Relaxed crystal structures

Lu2IrAl3 (P63/mmc), relaxed in r2SCAN:
{"group": "P6_3/mmc", "cell": {"a": 5.396, "c": 8.611}, "sites": [["Lu", "4f", "1/3", "2/3", 0.0553], ["Ir", "2a", 0, 0, 0], ["Al", "6h", 0.8351, 0.6702, 0.25]]}

Lu2PtAl3 (P63/mmc), relaxed in r2SCAN:
{"group": "P6_3/mmc", "cell": {"a": 5.427, "c": 8.624}, "sites": [["Lu", "4f", "1/3", "2/3", 0.0616], ["Pt", "2a", 0, 0, 0], ["Al", "6h", 0.832, 0.664, 0.25]]}

Lu2Ir3Al (P63/mmc), no spin, relaxed in r2SCAN:
{"group": "P6_3/mmc", "cell": {"a": 5.495, "c": 7.855}, "sites": [["Lu", "4f", "1/3", "2/3", 0.0614], ["Al", "2a", 0, 0, 0], ["Ir", "6h", 0.8298, 0.6596, 0.25]]}

LiLu2Pt3 (P63/mmc), relaxed in r2SCAN:
{"group": "P6_3/mmc", "cell": {"a": 5.494, "c": 7.927}, "sites": [["Lu", "4f", "1/3", "2/3", 0.0562], ["Li", "2a", 0, 0, 0], ["Pt", "6h", 0.8342, 0.6684, 0.25]]}

Lu2MgPt3 (P63/mmc), no spin, relaxed in r2SCAN:
{"group": "P6_3/mmc", "cell": {"a": 5.547, "c": 8.23}, "sites": [["Lu", "4f", "1/3", "2/3", 0.0593], ["Mg", "2a", 0, 0, 0], ["Pt", "6h", 0.83, 0.66, 0.25]]}

Lu2Rh3Sn (P63/mmc), relaxed in r2SCAN:
{"group": "P6_3/mmc", "cell": {"a": 5.581, "c": 8.136}, "sites": [["Lu", "4f", "1/3", "2/3", 0.0607], ["Sn", "2a", 0, 0, 0], ["Rh", "6h", 0.8251, 0.6502, 0.25]]}
